Relaxed structures from a DFT study of these cases:
- the reaction HfCp(NMe2)3 → Hf(C5H5)(NMe2)2* + NMe2* (HfCp(NMe2)3 = (cyclopentadienyl)tris(dimethylamido)hafnium) on bare TiN(100)
- (cyclopentadienyl)tris(dimethylamido)hafnium adsorbed on bare TiN(100)
- the reaction HfCp(NMe2)3 → C11H22HfN3* + H* (by C-H scission, with the H going to the surface's N; HfCp(NMe2)3 = (cyclopentadienyl)tris(dimethylamido)hafnium) on bare TiN(100)

They can include metastable forms and reference structures, such as a clean host or a free molecule. Learned potentials proposed many of the starting structures, and made any amorphous part.

A slab (C11H23HfN55Ti52), relaxed in r2SCAN+rVV10 with the first 52 atoms held:
142
Lattice="10.77 0 0 0 10.77 0 0 0 27.5" pbc="T T F"
N 0 0 6
Ti 2.071 0.414 6
N 4.142 0.828 6
Ti 6.214 1.243 6
N 8.285 1.657 6
Ti 10.356 2.071 6
N 1.657 2.485 6
Ti 3.728 2.9 6
N 5.799 3.314 6
Ti 7.87 3.728 6
N 9.942 4.142 6
Ti 1.243 4.557 6
N 3.314 4.971 6
Ti 5.385 5.385 6
N 7.456 5.799 6
Ti 9.527 6.214 6
N 0.828 6.628 6
Ti 2.9 7.042 6
N 4.971 7.456 6
Ti 7.042 7.87 6
N 9.113 8.285 6
Ti 0.414 8.699 6
N 2.485 9.113 6
Ti 4.557 9.527 6
N 6.628 9.942 6
Ti 8.699 10.356 6
Ti 0 0 8.112
N 2.071 0.414 8.112
Ti 4.142 0.828 8.112
N 6.214 1.243 8.112
Ti 8.285 1.657 8.112
N 10.356 2.071 8.112
Ti 1.657 2.485 8.112
N 3.728 2.9 8.112
Ti 5.799 3.314 8.112
N 7.87 3.728 8.112
Ti 9.942 4.142 8.112
N 1.243 4.557 8.112
Ti 3.314 4.971 8.112
N 5.385 5.385 8.112
Ti 7.456 5.799 8.112
N 9.527 6.214 8.112
Ti 0.828 6.628 8.112
N 2.9 7.042 8.112
Ti 4.971 7.456 8.112
N 7.042 7.87 8.112
Ti 9.113 8.285 8.112
N 0.414 8.699 8.112
Ti 2.485 9.113 8.112
N 4.557 9.527 8.112
Ti 6.628 9.942 8.112
N 8.699 10.356 8.112
Ti 2.075 0.417 10.218
N 4.143 0.827 10.227
Ti 6.214 1.251 10.234
N 8.284 1.651 10.242
Ti 10.348 2.063 10.216
N 1.662 2.484 10.233
Ti 3.761 2.907 10.22
Ti 7.833 3.725 10.227
N 9.932 4.139 10.236
Ti 1.244 4.549 10.216
N 3.315 4.97 10.231
Ti 5.394 5.369 10.224
Ti 9.51 6.225 10.225
N 0.827 6.624 10.228
Ti 2.91 7.041 10.225
N 9.111 8.279 10.249
Ti 0.383 8.695 10.223
N 2.485 9.113 10.232
Ti 4.589 9.531 10.218
N 6.628 9.95 10.246
N 10.763 10.768 10.235
N 5.799 3.313 10.262
N 7.452 5.806 10.263
N 4.983 7.457 10.262
Ti 8.675 10.324 10.259
Ti 7.056 7.888 10.4
Ti 0.008 0.017 12.226
Ti 4.122 0.829 12.219
Ti 8.291 1.678 12.228
Ti 1.646 2.48 12.222
Ti 9.963 4.133 12.217
Ti 3.309 4.958 12.219
Ti 0.854 6.604 12.217
Ti 2.471 9.119 12.21
N 6.207 1.262 12.318
N 3.708 2.893 12.347
N 5.366 5.385 12.341
Ti 7.453 5.726 12.266
N 9.542 6.189 12.333
Ti 4.896 7.457 12.266
N 0.448 8.695 12.34
N 4.536 9.528 12.333
N 2.067 0.411 12.394
N 10.357 2.071 12.391
N 7.871 3.728 12.405
N 1.241 4.545 12.392
N 2.897 7.037 12.404
Ti 9.198 8.267 12.366
Ti 6.615 10 12.354
N 8.715 10.376 12.405
N 7.045 7.865 12.539
Ti 5.76 3.287 12.558
H 4.994 0.942 14.581
N 5.608 3.267 14.559
Hf 7.202 8.167 14.625
N 6.381 10.115 14.619
H 3.579 3.821 14.682
H 0.316 6.814 14.73
N 9.42 8.131 14.652
H 4.281 10.064 14.65
H 9.964 10.184 14.743
H 6.293 5.177 14.757
H 9.505 6.016 14.811
H 4.29 6.932 14.813
H 7.607 2.748 14.929
H 0.54 9.043 14.865
H 8.078 0.605 15.015
C 5.097 10.695 14.997
C 10.054 6.902 15.125
C 10.266 9.219 15.155
C 4.404 3.499 15.323
C 6.282 6.066 15.377
C 5.199 6.998 15.402
C 6.676 2.941 15.469
C 7.456 10.598 15.471
H 8.174 9.788 15.729
H 4.063 2.587 15.847
H 5.016 0.031 16.087
H 6.433 2.065 16.083
H 4.553 4.266 16.1
H 6.874 3.754 16.187
H 10.151 6.903 16.221
H 10.235 9.288 16.255
H 7.086 0.172 16.439
C 7.178 6.429 16.412
C 5.453 7.927 16.441
H 8.093 5.917 16.661
H 4.817 8.751 16.72
C 6.675 7.581 17.059
H 7.143 8.107 17.879

A slab (C11H23HfN55Ti52), relaxed in r2SCAN+rVV10 with the first 52 atoms held:
142
Lattice="10.77 0 0 0 10.77 0 0 0 27.5" pbc="T T F"
N 0 0 6
Ti 2.071 0.414 6
N 4.142 0.828 6
Ti 6.214 1.243 6
N 8.285 1.657 6
Ti 10.356 2.071 6
N 1.657 2.485 6
Ti 3.728 2.9 6
N 5.799 3.314 6
Ti 7.87 3.728 6
N 9.942 4.142 6
Ti 1.243 4.557 6
N 3.314 4.971 6
Ti 5.385 5.385 6
N 7.456 5.799 6
Ti 9.527 6.214 6
N 0.828 6.628 6
Ti 2.9 7.042 6
N 4.971 7.456 6
Ti 7.042 7.87 6
N 9.113 8.285 6
Ti 0.414 8.699 6
N 2.485 9.113 6
Ti 4.557 9.527 6
N 6.628 9.942 6
Ti 8.699 10.356 6
Ti 0 0 8.112
N 2.071 0.414 8.112
Ti 4.142 0.828 8.112
N 6.214 1.243 8.112
Ti 8.285 1.657 8.112
N 10.356 2.071 8.112
Ti 1.657 2.485 8.112
N 3.728 2.9 8.112
Ti 5.799 3.314 8.112
N 7.87 3.728 8.112
Ti 9.942 4.142 8.112
N 1.243 4.557 8.112
Ti 3.314 4.971 8.112
N 5.385 5.385 8.112
Ti 7.456 5.799 8.112
N 9.527 6.214 8.112
Ti 0.828 6.628 8.112
N 2.9 7.042 8.112
Ti 4.971 7.456 8.112
N 7.042 7.87 8.112
Ti 9.113 8.285 8.112
N 0.414 8.699 8.112
Ti 2.485 9.113 8.112
N 4.557 9.527 8.112
Ti 6.628 9.942 8.112
N 8.699 10.356 8.112
Ti 2.068 0.415 10.214
N 4.139 0.832 10.233
Ti 6.214 1.246 10.226
N 8.284 1.665 10.222
Ti 10.352 2.096 10.208
N 1.654 2.492 10.228
Ti 3.718 2.905 10.216
N 5.802 3.32 10.239
Ti 7.887 3.761 10.231
Ti 1.217 4.572 10.248
N 3.313 4.97 10.236
Ti 5.415 5.398 10.243
Ti 2.879 7.032 10.224
N 4.967 7.456 10.233
Ti 7.053 7.853 10.212
N 9.115 8.274 10.235
Ti 0.407 8.664 10.224
N 2.48 9.111 10.227
Ti 4.561 9.526 10.224
N 6.628 9.939 10.231
Ti 8.695 10.346 10.231
N 10.767 10.768 10.228
N 9.943 4.143 10.257
N 7.467 5.804 10.283
Ti 9.531 6.193 10.296
N 0.823 6.621 10.261
Ti 10.768 0.016 12.205
Ti 4.126 0.833 12.228
Ti 8.282 1.666 12.218
Ti 1.668 2.475 12.221
Ti 5.777 3.3 12.226
Ti 3.314 4.95 12.227
Ti 4.866 7.448 12.206
Ti 9.202 8.315 12.236
Ti 2.46 9.135 12.22
Ti 6.609 10.049 12.213
N 10.359 2.045 12.31
N 0.417 8.717 12.345
N 2.065 0.417 12.391
N 6.202 1.257 12.404
N 3.726 2.899 12.393
N 7.863 3.719 12.357
Ti 9.969 4.099 12.373
N 1.261 4.535 12.399
N 5.379 5.39 12.387
Ti 7.516 5.7 12.405
Ti 0.856 6.617 12.389
N 2.903 7.048 12.364
N 7.012 7.902 12.434
N 4.554 9.532 12.389
N 8.695 10.356 12.394
N 9.549 6.215 12.466
H 6.981 7.814 13.455
H 8.504 8.157 14.333
H 8.778 1.875 14.457
H 0.361 2.024 14.548
H 1.948 8.659 14.616
H 7.771 3.336 14.723
N 9.847 3.703 14.674
N 7.761 6.101 14.672
H 3.09 6.644 14.739
N 0.98 6.769 14.732
H 1.181 3.548 14.925
H 2.271 5.084 14.868
H 5.667 6.44 14.853
H 0.195 8.738 14.879
C 8.706 2.852 14.985
C 0.273 2.969 15.105
C 8.378 7.362 15.09
C 1.093 8.176 15.127
C 2.226 6.131 15.18
H 6.19 4.811 15.263
C 6.479 5.865 15.329
Hf 9.873 5.783 15.421
H 7.863 7.839 15.928
H 8.675 2.57 16.045
H 0.242 2.702 16.169
H 1.299 8.288 16.198
H 2.348 6.169 16.271
H 6.49 6.157 16.386
H 1.181 4.509 17.487
H 9.51 3.414 17.569
C 9.731 4.467 17.599
C 0.247 5.043 17.565
H 7.715 5.373 17.749
C 8.784 5.504 17.694
C 0.093 6.443 17.674
C 9.488 6.733 17.749
H 0.893 7.163 17.715
H 9.055 7.715 17.845
